Relaxed point defects in Be2GeSiN4 (I-4)

Each is one defect in a periodic cell, named by the atoms that it adds and removes. Nearby atoms may have rearranged, and its site needn't be the most stable one. Unless it was free, the lattice is the bulk crystal's, which may come from another functional.

Bi in place of one Si atom (Be24BiGe12N48Si11, charge -1), loosely relaxed in r2SCAN:
96
Lattice="-6.1724 -6.1724 -4.1331 6.1724 -6.1724 -4.1331 4.115 -4.115 8.2662" pbc="T T T"
N -0.968 -11.356 -7.184
Be 0.009 -10.275 -6.188
N 3.104 -9.285 -5.297
N 1.067 -11.27 -5.213
N -1.065 -9.296 -5.186
Be 2.118 -10.236 -4.217
Ge 0.053 -8.158 -4.202
Be 2.046 -14.384 -4.119
Ge 4.119 -8.233 -4.148
Be -2.06 -6.187 -4.135
N 1.365 -9.053 -3.335
N 3.046 -11.257 -3.056
N 5.167 -9.339 -3.075
N -1.06 -7.157 -3.07
N -5.177 -7.145 -3.068
N 3.103 -7.094 -3.098
N -3.055 -5.21 -3.065
N 1.044 -5.215 -3.068
Bi 0.018 -10.269 -2.059
Si 4.105 -10.292 -2.068
Be 6.168 -8.25 -2.101
Be 2.113 -8.169 -2.131
Si -4.138 -6.151 -2.072
Si -0.006 -6.193 -2.073
Si 4.134 -6.165 -2.089
Be -2.033 -4.118 -2.096
Be 2.041 -4.149 -2.063
Be 2.122 -12.398 -2.009
Be -2.132 -8.183 -2.022
N 5.084 -7.29 -1.15
N 5.089 -11.327 -1.058
N 3.127 -9.245 -1.077
N 0.961 -7.253 -1.083
N -3.202 -7.181 -1.061
N -0.973 -5.134 -1.083
N 3.094 -5.142 -1.128
N 0.959 -3.126 -1.075
N 3.206 -13.374 -1.03
N 1.219 -11.657 -0.818
N -1.253 -8.945 -0.824
Ge 6.143 -6.231 -0.059
Be 4.063 -4.164 -0.057
Ge 2.067 -14.387 0.023
Be 4.141 -12.346 0.028
Ge 6.181 -10.263 -0.002
Be 4.102 -8.242 -0.023
Ge -2.067 -6.176 0.012
Ge 2.051 -6.198 -0.01
Be -0.006 -4.133 -0.008
Ge 2.053 -2.066 -0.003
Ge 2.115 -10.338 0.061
Be -0.058 -8.184 0.066
N 4.843 -5.334 0.848
N 5.137 -13.314 1.085
N 7.256 -11.35 1.056
N 0.977 -9.236 1.074
N 5.121 -9.169 1.062
N 3.067 -7.322 1.06
N -1 -7.203 1.148
N 7.229 -7.242 1.075
N 1.004 -5.094 1.073
N 3.116 -3.147 1.068
N 3.179 -11.385 1.154
Si 6.205 -12.323 2.041
Be 4.06 -6.239 2.024
Si 2.074 -12.363 2.096
Be -0.001 -10.308 2.062
Be 4.147 -10.267 2.06
Be 8.218 -10.263 2.098
Si 2.029 -8.262 2.063
Si -2.043 -8.24 2.094
Si 6.174 -8.205 2.069
Be -0.004 -6.152 2.091
Si 2.065 -4.121 2.06
N 5.242 -11.213 2.985
N 1.097 -3.05 3.044
N 1.084 -11.296 3.059
N -1.062 -9.31 3.057
N 3.021 -9.299 3.056
N 7.142 -9.254 3.07
N 1.086 -7.177 3.058
N 5.194 -7.166 3.063
N 3.032 -5.177 3.057
Be -2.052 -10.289 4.129
Be 6.189 -10.263 4.117
Ge 0.005 -8.232 4.135
Ge 4.114 -8.238 4.12
Be 2.066 -6.172 4.122
Be 6.212 -6.235 4.21
Ge 4.041 -4.086 4.195
N 3.066 -7.148 5.193
N 5.165 -5.203 5.207
N 7.173 -7.203 5.297
N 2.999 -3.013 5.289
Si 4.113 -6.178 6.196
N 3.151 -5.111 7.187

Bi in place of one Si atom (Be24BiGe12N48Si11, charge -3), loosely relaxed in r2SCAN:
96
Lattice="-6.1724 -6.1724 -4.1331 6.1724 -6.1724 -4.1331 4.115 -4.115 8.2662" pbc="T T T"
N -0.968 -11.321 -7.201
Be 0.012 -10.26 -6.2
N 1.08 -11.233 -5.254
N 3.122 -9.267 -5.305
N -1.065 -9.28 -5.185
Be 2.112 -10.209 -4.237
Ge 0.05 -8.149 -4.201
Ge 4.133 -8.217 -4.144
Be -2.068 -6.19 -4.129
Ge -0.024 -12.222 -4.031
N 1.407 -8.966 -3.371
N 3.069 -11.254 -3.058
N 5.192 -9.317 -3.079
N -5.19 -7.129 -3.067
N -1.061 -7.148 -3.072
N 3.146 -7.067 -3.089
N -3.051 -5.208 -3.063
N 1.043 -5.222 -3.068
Bi 0.285 -10.377 -2.096
Si 4.136 -10.284 -2.068
Be -2.123 -8.217 -2.057
Be 2.141 -8.155 -2.125
Be 6.167 -8.2 -2.057
Si 0.004 -6.203 -2.068
Si -4.149 -6.143 -2.066
Si 4.173 -6.133 -2.065
Be -2.031 -4.119 -2.099
Be 2.135 -12.492 -2.023
Be 2.039 -4.167 -2.047
N 3.286 -13.409 -1.055
N 5.113 -11.346 -1.076
N 3.208 -9.228 -1.084
N -3.192 -7.188 -1.077
N 0.981 -7.245 -1.082
N 5.127 -7.203 -1.083
N -0.97 -5.133 -1.086
N 3.085 -5.135 -1.138
N 0.941 -3.124 -1.081
N -1.208 -9.045 -0.967
N 1.27 -11.941 -0.766
Ge 1.988 -10.334 -0.058
Be 4.112 -16.44 0
Ge 2.06 -14.324 0.004
Be 4.137 -12.333 0.012
Ge 6.177 -10.259 -0.007
Be -0.038 -8.256 -0.009
Be 4.132 -8.23 -0.018
Be 8.213 -8.222 -0.008
Ge -2.062 -6.184 0.003
Ge 2.091 -6.204 0.003
Be -0.005 -4.13 -0.009
Be 4.019 -4.144 -0.019
Ge 2.025 -2.053 -0.009
N 4.653 -5.27 0.949
N 7.234 -7.303 1.049
N 5.142 -13.292 1.079
N 3.14 -11.36 1.112
N 7.254 -11.342 1.059
N 0.942 -9.255 1.116
N -3.132 -9.209 1.116
N 5.119 -9.18 1.064
N 3.049 -7.37 1.073
N -0.982 -7.245 1.091
N 1.001 -5.106 1.063
N 3.069 -3.121 1.059
Si 6.203 -12.307 2.047
Be 4.119 -10.27 2.025
Be 3.993 -6.237 2.045
Si 2.07 -12.349 2.084
Be 0.002 -10.321 2.064
Be 8.237 -10.253 2.083
Si -2.007 -8.276 2.061
Si 2.007 -8.3 2.064
Si 6.18 -8.214 2.062
Be 0.001 -6.178 2.068
Si 2.058 -4.129 2.051
N 5.231 -11.191 2.971
N 1.091 -3.054 3.035
N 1.075 -11.298 3.067
N -1.053 -9.333 3.059
N 3.007 -9.32 3.064
N 7.162 -9.252 3.07
N 1.079 -7.187 3.061
N 5.171 -7.2 3.061
N 2.976 -5.194 3.08
Be 6.208 -10.258 4.119
Ge 4.1 -8.261 4.115
Ge -0.005 -8.236 4.138
Be 2.049 -6.175 4.128
Ge 4.077 -4.109 4.121
Be 6.204 -6.309 4.225
N 3.06 -7.156 5.189
N 5.168 -5.221 5.189
N 7.156 -7.238 5.362
Si 4.109 -6.176 6.18
N 3.159 -5.103 7.176

Bi in place of one Si atom (Be24BiGe12N48Si11, charge -2, atomic moments summing to 0.6 μB), loosely relaxed in r2SCAN:
96
Lattice="-6.1724 -6.1724 -4.1331 6.1724 -6.1724 -4.1331 4.115 -4.115 8.2662" pbc="T T T"
N -0.96 -11.346 -7.191
Be 0.017 -10.269 -6.202
N 1.079 -11.253 -5.259
N 3.114 -9.285 -5.313
N -1.058 -9.298 -5.187
Be 2.118 -10.224 -4.212
Ge 0.065 -8.164 -4.181
Ge -0.016 -12.317 -4.107
Ge 4.111 -8.232 -4.144
Be -6.165 -6.172 -4.132
Be -2.049 -6.194 -4.127
N 1.433 -9.004 -3.337
N 3.054 -11.254 -3.053
N 5.171 -9.328 -3.071
N -1.052 -7.153 -3.063
N -5.175 -7.146 -3.071
N 3.129 -7.073 -3.087
N -3.041 -5.216 -3.068
N 1.043 -5.214 -3.072
Bi 0.049 -10.342 -2.21
Si 4.111 -10.288 -2.067
Be 2.127 -8.152 -2.132
Be 6.165 -8.228 -2.085
Si -4.138 -6.15 -2.075
Si 0 -6.19 -2.066
Si 4.161 -6.154 -2.071
Be -2.03 -4.119 -2.101
Be 2.039 -4.147 -2.082
Be 2.088 -12.381 -2.014
Be -2.103 -8.201 -2.01
N 3.074 -5.127 -1.165
N 5.094 -11.327 -1.06
N 3.142 -9.237 -1.073
N 5.118 -7.259 -1.125
N -3.194 -7.186 -1.061
N 0.967 -7.241 -1.075
N -0.97 -5.129 -1.077
N 0.957 -3.128 -1.075
N 3.192 -13.364 -1.038
N 1.177 -11.602 -0.817
N -1.201 -8.988 -0.836
Be 4.024 -4.175 -0.057
Ge 2.065 -14.394 0.02
Be 4.136 -12.338 0.024
Ge 6.183 -10.258 0
Be 4.111 -8.233 -0.019
Be 8.217 -8.222 0.017
Ge -2.064 -6.175 0.016
Ge 2.078 -6.191 -0.004
Be -0.004 -4.131 0
Ge 2.052 -2.068 0.001
Ge 2.098 -10.309 0.06
Be -0.058 -8.208 0.057
N 4.667 -5.379 0.839
N 5.136 -13.299 1.076
N 3.171 -11.378 1.141
N 7.253 -11.348 1.061
N 0.959 -9.244 1.093
N 5.11 -9.179 1.065
N 3.04 -7.361 1.068
N 7.232 -7.29 1.082
N -0.997 -7.209 1.145
N 1.006 -5.099 1.074
N 3.108 -3.139 1.076
Si 6.203 -12.319 2.045
Be 4.014 -6.261 2.022
Si 2.081 -12.363 2.094
Be -0.008 -10.314 2.066
Be 4.143 -10.277 2.055
Be 8.223 -10.261 2.092
Si 2.012 -8.279 2.074
Si -2.048 -8.238 2.088
Si 6.174 -8.225 2.066
Be -0.003 -6.157 2.087
Si 2.068 -4.126 2.063
N 5.235 -11.21 2.983
N 1.095 -3.053 3.04
N 1.088 -11.303 3.062
N -1.07 -9.305 3.063
N 3.019 -9.306 3.061
N 7.142 -9.27 3.078
N 1.084 -7.181 3.068
N 5.195 -7.175 3.056
N 3.012 -5.179 3.079
Be 6.195 -10.272 4.127
Ge 0.002 -8.238 4.146
Ge 4.113 -8.241 4.118
Be 2.062 -6.171 4.134
Be 6.212 -6.218 4.21
Ge 4.067 -4.096 4.183
N 3.068 -7.151 5.194
N 5.165 -5.212 5.22
N 7.176 -7.195 5.284
N 3.009 -3.024 5.283
Si 4.111 -6.179 6.199
N 3.151 -5.113 7.191

Bi in place of one Si atom (Be46BiGe23N92Si22, charge +1), relaxed in r2SCAN:
184
Lattice="4.115 -8.2299 -8.2662 10.2874 6.1724 4.1331 6.1724 -10.2874 4.1331" pbc="T T T"
N 5.111 -9.199 -7.181
Si 6.185 -8.233 -6.203
Be 4.117 -6.17 -6.207
Be 8.254 -6.173 -6.215
N 9.32 -11.277 -5.205
N 7.146 -9.284 -5.198
N 5.2 -7.172 -5.213
N 9.322 -7.171 -5.211
N 3.031 -5.165 -5.214
N 7.18 -5.165 -5.249
N 11.258 -5.177 -5.213
Be 6.237 -6.161 -4.21
Ge 4.112 -4.027 -4.216
Be 10.294 -14.402 -4.13
Ge 8.234 -12.341 -4.134
Be 6.18 -10.286 -4.125
Be 10.295 -10.278 -4.136
Ge 8.241 -8.229 -4.132
Ge 12.347 -8.226 -4.133
Be 10.29 -6.175 -4.135
Ge 8.244 -4.108 -4.144
Ge 12.335 -4.121 -4.132
Be 14.4 -2.06 -4.123
N 5.364 -5.019 -3.241
N 11.296 -15.372 -3.054
N 9.294 -13.427 -3.06
N 13.422 -13.418 -3.072
N 7.175 -11.257 -3.055
N 11.29 -11.241 -3.066
N 9.295 -9.317 -3.054
N 13.409 -9.306 -3.056
N 7.165 -7.143 -3.058
N 11.281 -7.147 -3.056
N 9.284 -5.205 -3.061
N 13.39 -5.209 -3.058
N 3.061 -3.034 -3.052
N 7.2 -3 -3.072
N 11.268 -3.035 -3.067
N 13.401 -1.085 -3.052
N 5.172 -9.304 -3.049
N 15.355 -7.122 -3.004
Si 8.224 -14.392 -2.077
Si 12.368 -14.389 -2.09
Be 10.299 -12.322 -2.093
Be 14.408 -12.337 -2.069
Si 8.249 -10.302 -2.064
Si 12.347 -10.276 -2.069
Si 16.454 -10.289 -2.054
Be 6.248 -8.285 -2.051
Be 10.289 -8.232 -2.063
Bi 4.118 -6.169 -2.066
Si 8.234 -6.176 -2.067
Si 12.334 -6.176 -2.062
Be 10.279 -4.12 -2.069
Be 14.393 -4.136 -2.087
Be 6.234 -4.041 -2.079
Si 4.124 -2.057 -2.062
Si 12.328 -2.066 -2.089
Si 8.246 -2.04 -2.07
Be 14.379 -8.221 -2.037
Si 16.45 -6.157 -2.041
N 11.399 -13.296 -1.129
N 15.495 -13.337 -1.086
N 9.218 -11.357 -1.075
N 13.323 -11.335 -1.085
N 17.43 -11.343 -1.071
N 7.29 -9.254 -1.06
N 11.375 -9.226 -1.072
N 15.487 -9.22 -1.072
N 9.197 -7.235 -1.071
N 13.302 -7.228 -1.06
N 17.433 -7.226 -1.076
N 7.253 -5.115 -1.078
N 11.357 -5.119 -1.078
N 15.48 -5.1 -1.06
N 13.294 -3.162 -1.126
N 5.092 -3.124 -1.069
N 9.196 -3.119 -1.08
N 3.149 -1.007 -1.071
N 7.266 -0.994 -1.076
N 11.342 -1.005 -1.113
N 5.27 -7.416 -0.887
N 2.967 -4.925 -0.89
Ge 14.407 -2.141 -0.083
Be 12.283 -0.005 -0.076
Be 8.228 -12.34 0.001
Be 12.363 -12.325 -0.012
Be 16.456 -12.342 -0.005
Ge 6.181 -10.295 0.01
Ge 10.296 -10.291 0.004
Ge 14.399 -10.278 -0.001
Ge 18.519 -10.284 0.002
Be 8.252 -8.246 0.016
Be 12.34 -8.227 0.009
Be 16.458 -8.222 0.001
Ge 10.282 -6.178 0.006
Ge 14.393 -6.167 0.008
Be 8.234 -4.11 0.004
Be 12.327 -4.131 -0.009
Ge 6.183 -2.05 0.005
Ge 10.278 -2.062 -0.006
Ge 2.053 -2.048 0.01
Be 4.124 -0.004 0.002
Be 8.234 0.004 0.001
Ge 6.262 -6.166 0.088
Be 4.11 -4.052 0.082
N 13.157 -1.149 0.892
N 7.236 -11.378 1.084
N 11.355 -11.38 1.077
N 15.467 -11.359 1.068
N 9.239 -9.212 1.087
N 13.342 -9.198 1.08
N 17.457 -9.194 1.073
N 7.281 -7.28 1.134
N 11.346 -7.257 1.083
N 15.462 -7.251 1.077
N 5.123 -5.085 1.087
N 9.215 -5.098 1.082
N 13.338 -5.073 1.077
N 11.318 -3.17 1.066
N 3.11 -3.11 1.119
N 7.238 -3.143 1.08
N 5.119 -0.971 1.079
N 9.234 -0.97 1.077
N 3.128 0.967 1.079
N 7.239 0.972 1.076
N 11.355 0.977 1.071
Be 8.238 -10.294 2.074
Be 12.351 -10.287 2.07
Be 16.448 -10.278 2.051
Si 6.185 -8.247 2.096
Si 10.296 -8.235 2.074
Si 14.403 -8.224 2.067
Be 4.118 -6.17 2.078
Be 8.254 -6.181 2.102
Be 12.344 -6.168 2.068
Be 16.459 -6.166 2.065
Si 6.183 -4.104 2.082
Si 10.273 -4.129 2.069
Si 14.397 -4.112 2.073
Be 8.235 -2.053 2.069
Be 12.287 -2.127 2.056
Be 4.121 -2.04 2.083
Si 6.18 0.001 2.066
Si 10.286 0.008 2.062
Be 8.23 2.059 2.065
Be 12.274 2.117 2.081
N 7.155 -9.304 3.076
N 11.267 -9.295 3.06
N 15.374 -9.285 3.055
N 5.207 -7.171 3.06
N 9.333 -7.176 3.073
N 13.432 -7.163 3.054
N 17.546 -7.163 3.057
N 7.151 -5.171 3.065
N 11.261 -5.173 3.057
N 15.375 -5.165 3.059
N 9.319 -3.05 3.055
N 13.43 -3.043 3.064
N 7.151 -1.056 3.055
N 11.265 -1.053 3.053
N 9.321 1.064 3.057
N 11.231 3.083 3.071
Ge 8.24 -8.235 4.141
Ge 12.355 -8.231 4.129
Ge 16.455 -8.221 4.129
Be 10.301 -6.173 4.134
Be 14.401 -6.168 4.131
Ge 8.234 -4.103 4.135
Ge 12.342 -4.115 4.138
Be 10.283 -2.058 4.136
Be 10.268 2.07 4.143
Be 14.412 -2.116 4.215
Ge 12.262 -0.004 4.217
N 11.297 -7.145 5.202
N 15.397 -7.138 5.209
N 13.408 -5.197 5.21
N 11.286 -3.022 5.209
N 13.401 -1.082 5.217
N 15.412 -3.059 5.25
Si 12.349 -6.173 6.194
Si 16.442 -6.157 6.204
Be 14.398 -4.124 6.219
N 15.477 -5.109 7.203

Bi in place of one Si atom (Be46BiGe23N92Si22, atomic moments summing to 0.7 μB), loosely relaxed in r2SCAN:
184
Lattice="4.115 -8.2299 -8.2662 10.2874 6.1724 4.1331 6.1724 -10.2874 4.1331" pbc="T T T"
N 5.11 -9.2 -7.179
Si 6.178 -8.231 -6.196
Be 4.117 -6.17 -6.2
Be 8.257 -6.172 -6.218
N 7.197 -5.165 -5.27
N 9.322 -11.277 -5.205
N 7.146 -9.279 -5.193
N 5.197 -7.172 -5.21
N 9.324 -7.171 -5.211
N 3.035 -5.164 -5.214
N 11.257 -5.178 -5.214
Be 6.235 -6.139 -4.208
Ge 4.136 -4.036 -4.208
Be 10.294 -14.401 -4.13
Ge 8.234 -12.341 -4.136
Be 6.176 -10.281 -4.122
Be 10.295 -10.276 -4.138
Ge 8.238 -8.224 -4.127
Ge 12.348 -8.225 -4.135
Be 10.286 -6.174 -4.135
Ge 8.241 -4.107 -4.146
Ge 12.334 -4.123 -4.13
Be 14.4 -2.061 -4.118
N 5.421 -4.976 -3.28
N 11.297 -15.371 -3.056
N 9.294 -13.426 -3.061
N 13.425 -13.416 -3.075
N 7.177 -11.257 -3.054
N 11.29 -11.236 -3.071
N 5.172 -9.306 -3.053
N 9.297 -9.316 -3.056
N 13.407 -9.304 -3.055
N 7.169 -7.142 -3.055
N 11.28 -7.148 -3.056
N 9.283 -5.203 -3.061
N 13.387 -5.213 -3.058
N 3.064 -3.033 -3.058
N 7.213 -2.985 -3.077
N 11.264 -3.037 -3.072
N 13.398 -1.085 -3.052
N 15.345 -7.124 -2.989
Si 8.229 -14.393 -2.072
Si 12.369 -14.387 -2.093
Be 10.305 -12.324 -2.095
Be 14.411 -12.334 -2.073
Si 8.255 -10.307 -2.064
Si 12.347 -10.275 -2.07
Si 16.457 -10.282 -2.058
Be 10.286 -8.233 -2.063
Bi 4.124 -6.17 -2.059
Si 8.228 -6.173 -2.064
Si 12.331 -6.178 -2.061
Be 10.275 -4.12 -2.069
Be 14.389 -4.135 -2.085
Be 6.233 -4.046 -2.101
Si 4.122 -2.063 -2.062
Si 12.325 -2.07 -2.089
Si 8.251 -2.036 -2.071
Be 6.244 -8.283 -2.028
Be 14.379 -8.216 -2.036
Si 16.447 -6.155 -2.039
N 11.399 -13.286 -1.145
N 15.496 -13.336 -1.088
N 9.224 -11.363 -1.076
N 13.325 -11.332 -1.088
N 17.427 -11.34 -1.072
N 7.307 -9.267 -1.056
N 11.374 -9.226 -1.071
N 15.487 -9.217 -1.072
N 9.196 -7.237 -1.071
N 13.296 -7.227 -1.055
N 17.432 -7.226 -1.075
N 7.257 -5.116 -1.071
N 11.353 -5.123 -1.078
N 15.477 -5.099 -1.056
N 13.295 -3.171 -1.138
N 5.093 -3.121 -1.07
N 9.195 -3.119 -1.08
N 3.15 -1.009 -1.07
N 7.268 -0.994 -1.074
N 11.327 -1.004 -1.132
N 2.927 -4.87 -0.854
N 5.312 -7.472 -0.849
Ge 14.386 -2.132 -0.072
Be 12.287 -0.026 -0.075
Be 8.232 -12.345 0.004
Be 12.365 -12.326 -0.018
Be 16.455 -12.34 -0.008
Ge 6.181 -10.29 0.013
Ge 10.297 -10.296 0.004
Ge 14.4 -10.277 -0.003
Ge 18.515 -10.283 0.002
Be 8.252 -8.248 0.022
Be 12.338 -8.227 0.011
Be 16.459 -8.221 0.001
Ge 10.277 -6.179 0.008
Ge 14.392 -6.165 0.009
Be 8.23 -4.114 0.003
Be 12.326 -4.132 -0.013
Ge 2.053 -2.052 0.013
Ge 6.181 -2.055 0.002
Ge 10.284 -2.064 -0.008
Be 4.124 -0.007 0.004
Be 8.237 0.004 0.001
Ge 6.252 -6.188 0.079
Be 4.089 -4.055 0.08
N 13.101 -1.189 0.856
N 7.235 -11.379 1.086
N 11.357 -11.382 1.078
N 15.468 -11.353 1.065
N 9.243 -9.216 1.09
N 13.342 -9.198 1.08
N 17.458 -9.19 1.073
N 7.29 -7.278 1.149
N 11.344 -7.258 1.085
N 15.461 -7.25 1.077
N 5.124 -5.088 1.087
N 9.211 -5.103 1.086
N 13.336 -5.075 1.081
N 11.308 -3.185 1.062
N 3.11 -3.096 1.138
N 7.238 -3.142 1.08
N 5.121 -0.97 1.08
N 9.236 -0.97 1.074
N 3.129 0.962 1.081
N 7.242 0.973 1.075
N 11.351 0.978 1.073
Be 16.448 -10.278 2.047
Be 12.289 -2.122 2.035
Be 8.239 -10.298 2.079
Be 12.352 -10.29 2.07
Si 6.19 -8.249 2.099
Si 10.296 -8.237 2.078
Si 14.404 -8.224 2.066
Be 4.119 -6.17 2.072
Be 8.251 -6.187 2.104
Be 12.343 -6.166 2.069
Be 16.462 -6.165 2.067
Si 6.18 -4.108 2.077
Si 10.269 -4.132 2.069
Si 14.4 -4.106 2.072
Be 8.237 -2.053 2.066
Be 4.117 -2.037 2.089
Si 6.181 0.003 2.065
Si 10.292 0.005 2.063
Be 8.233 2.061 2.065
Be 12.279 2.115 2.103
N 7.158 -9.307 3.083
N 11.27 -9.297 3.061
N 15.375 -9.281 3.056
N 5.208 -7.174 3.063
N 9.337 -7.178 3.078
N 13.435 -7.163 3.052
N 17.547 -7.163 3.057
N 7.15 -5.169 3.067
N 11.26 -5.173 3.057
N 15.377 -5.163 3.059
N 9.318 -3.05 3.054
N 13.431 -3.046 3.063
N 7.152 -1.055 3.052
N 11.263 -1.051 3.06
N 9.321 1.064 3.055
N 11.217 3.093 3.078
Ge 8.244 -8.237 4.145
Ge 12.358 -8.231 4.128
Ge 16.46 -8.22 4.133
Be 10.304 -6.173 4.134
Be 14.403 -6.164 4.131
Ge 8.234 -4.101 4.134
Ge 12.344 -4.11 4.135
Be 10.288 -2.054 4.133
Be 10.267 2.068 4.148
Be 14.435 -2.112 4.214
Ge 12.272 0.019 4.208
N 11.303 -7.145 5.199
N 15.397 -7.135 5.208
N 13.407 -5.195 5.208
N 11.288 -3.019 5.209
N 13.401 -1.077 5.216
N 15.413 -3.074 5.272
Si 12.35 -6.171 6.193
Si 16.44 -6.152 6.208
Be 14.399 -4.124 6.224
N 15.472 -5.107 7.207
